Relaxed point defects in Co (P63/mmc)

Each is one defect in a periodic cell, named by the atoms that it adds and removes. Nearby atoms may have rearranged, and its site needn't be the most stable one. Unless it was free, the lattice is the bulk crystal's, which may come from another functional.

Zn in place of one Co atom (Co63Zn, net moment 110.6 μB), relaxed in r2SCAN:
64
Lattice="0 -8.5601 4.0178 -4.9422 -8.5601 -4.0178 0 -17.1203 -8.0357" pbc="T T T"
Zn -4.938 -24.252 -11.077
Co -4.938 -31.368 -9.08
Co -4.938 -27.114 -9.058
Co -2.459 -22.82 -9.055
Co -3.701 -20.683 -9.057
Co -3.699 -24.968 -9.031
Co -4.938 -22.822 -9.031
Co -3.699 -30.646 -7.008
Co -4.938 -28.519 -7.005
Co -3.703 -26.389 -7.022
Co -4.938 -24.252 -6.965
Co -2.469 -24.251 -7.02
Co -3.704 -22.115 -7.02
Co -1.233 -22.11 -7.003
Co -4.938 -19.973 -7.006
Co -2.468 -19.975 -7.009
Co -3.714 -17.838 -7.009
Co -1.252 -17.846 -7.01
Co -4.938 -15.687 -7.015
Co -2.488 -15.697 -7.005
Co -1.245 -24.972 -5.066
Co -4.938 -27.105 -5.041
Co -2.473 -27.11 -5.043
Co -3.705 -24.969 -5.035
Co -4.938 -22.823 -5.034
Co -2.471 -22.826 -5.038
Co -3.704 -20.687 -5.043
Co -1.234 -20.678 -5.04
Co -4.938 -18.547 -5.04
Co -2.47 -18.548 -5.04
Co -3.705 -16.408 -5.041
Co -1.235 -16.408 -5.013
Co -4.938 -14.263 -5.043
Co -2.476 -14.26 -5.037
Co -3.704 -12.124 -5.041
Co -1.233 -12.122 -5.039
Co -3.704 -22.108 -2.988
Co -1.235 -22.085 -2.99
Co -4.938 -19.973 -2.992
Co -2.471 -19.968 -2.991
Co -3.704 -17.831 -2.988
Co -1.231 -17.829 -3.004
Co -4.938 -15.689 -3.014
Co -2.465 -15.691 -3.002
Co -1.23 -13.555 -3.002
Co -3.701 -13.55 -2.985
Co -4.938 -11.412 -2.992
Co -2.467 -11.415 -2.991
Co -3.682 -9.286 -2.992
Co -1.221 -9.278 -2.991
Co -2.446 -7.137 -2.987
Co -4.938 -18.546 -1.022
Co -2.461 -18.55 -1.026
Co -3.689 -16.412 -1.049
Co -1.229 -16.409 -1.018
Co -2.463 -14.265 -1.02
Co -3.7 -12.118 -1.022
Co -1.231 -12.127 -1.026
Co -2.464 -9.988 -1.022
Co -1.23 -7.847 -1.023
Co -1.231 -3.564 -1.023
Co -1.231 -13.548 1.03
Co -2.463 -11.408 1.027
Co -1.231 -9.271 1.03
